Relaxed surfaces of CdPdIn2Te4 (I-42m)

Miller indices refer to the conventional cell with roughly a = 6.4 Å, c = 12.8 Å. A slab's termination, or an adsorbate's site, needn't be the most stable one. Unless it was free, the lattice is the bulk crystal's, which may come from another functional.

A (001) slab (4 Cd, 8 In, 4 Pd and 16 Te atoms), relaxed in r2SCAN:
32
Lattice="6.4442 0 0 0 12.8884 0 0 0 27.3659" pbc="T T F"
Te 1.74 10.736 8.447
Te 1.656 4.826 8.595
Te 4.674 1.837 8.698
Te 4.707 8.112 8.685
Cd 6.068 12.395 8.778
Pd 4.032 10.588 9.833
In 0.078 3.391 10.319
In 3.202 6.364 10.318
In 0.093 9.356 10.389
In 3.249 0.086 10.495
Te 1.495 1.572 12.089
Te 4.92 4.892 12.117
Te 1.6 7.829 12.192
Te 5.1 11.252 12.231
Pd 0 0.163 13.683
Cd 3.222 3.241 13.683
Pd 0 6.371 13.683
Cd 3.222 9.645 13.683
Te 1.344 11.252 15.134
Te 1.525 4.892 15.249
Te 4.844 7.829 15.174
Te 4.949 1.572 15.277
In 3.195 0.086 16.871
In 6.367 3.391 17.047
In 3.243 6.364 17.047
In 6.351 9.356 16.977
Pd 2.412 10.588 17.533
Cd 0.376 12.395 18.588
Te 1.77 1.837 18.668
Te 1.737 8.112 18.681
Te 4.788 4.826 18.771
Te 4.704 10.736 18.919

A (110) slab (3 Cd, 6 In, 3 Pd and 12 Te atoms), relaxed in r2SCAN with the first 8 atoms held:
24
Lattice="7.9324 0 0 -2.6972 7.4597 0 0 0 25.8955" pbc="T T F"
Te 3.87 2.851 11.747
In 3.966 0 11.87
In -1.349 3.73 11.87
Te -1.444 6.581 11.994
Pd 0 0 14.149
Te -0.015 2.643 14.149
Cd 2.618 3.73 14.149
Te 2.745 6.575 14.149
Te 3.784 2.912 6.613
Te -1.55 6.654 7.229
In 3.33 0.71 8.34
In 5.7 4.087 8.34
Pd 3.226 3.303 9.229
Te 0.129 2.939 9.547
Te 2.515 6.339 9.547
Cd 7.786 0.103 9.628
Te -1.41 6.557 16.275
Te 3.982 2.772 16.426
In -1.225 3.736 16.519
In 1.305 7.341 16.519
Pd 2.169 4.045 17.822
Cd 7.499 0.304 18.148
Te 0.034 2.954 18.844
Te 2.469 6.424 18.844

A (101) slab (6 Cd, 12 In, 6 Pd and 24 Te atoms), relaxed in r2SCAN with the first 26 atoms held:
48
Lattice="6.4442 0 0 0 14.497 0 0 0 31.6975" pbc="T T F"
In 3.222 0.044 11.519
In 0 7.292 11.519
Te 4.921 5 12.278
Te 1.698 12.248 12.278
Pd 0 2.952 12.963
Pd 3.222 10.2 12.963
Te 4.921 0.903 13.647
Te 1.698 8.152 13.647
In 3.222 5.86 14.406
In 0 13.108 14.406
Te 1.524 3.645 15.008
Te 4.746 10.894 15.008
Cd 3.222 1.519 15.849
Cd 0 8.768 15.849
Te 4.746 6.642 16.69
Te 1.524 13.89 16.69
In 0 4.427 17.292
In 3.222 11.676 17.292
Te 4.921 2.135 18.051
Te 1.698 9.384 18.051
Pd 0 0.087 18.735
Pd 3.222 7.336 18.735
Te 1.698 5.287 19.419
Te 4.921 12.536 19.419
In 3.222 2.995 20.178
In 0 10.244 20.178
Te 5.268 3.873 8.227
Te 2.293 11.384 8.222
Te 1.874 7.348 8.996
Te 4.854 14.239 9.296
Pd 0.363 5.446 9.713
Cd 0.158 12.123 9.735
Cd 3.255 5.008 9.784
In 5.944 2.187 10.315
In 2.793 9.671 10.309
Te 2.104 2.576 11.19
Te 5.402 9.863 11.277
Te 2.18 0.424 20.42
Te 5.326 7.712 20.508
In 6.015 0.616 21.389
In 2.722 8.1 21.383
Cd 0.033 5.279 21.914
Pd 3.585 4.841 21.984
Cd 3.38 12.661 21.962
Te 1.632 10.545 22.402
Te 5.096 2.939 22.702
Te 2.046 6.414 23.471
Te 5.515 13.4 23.475
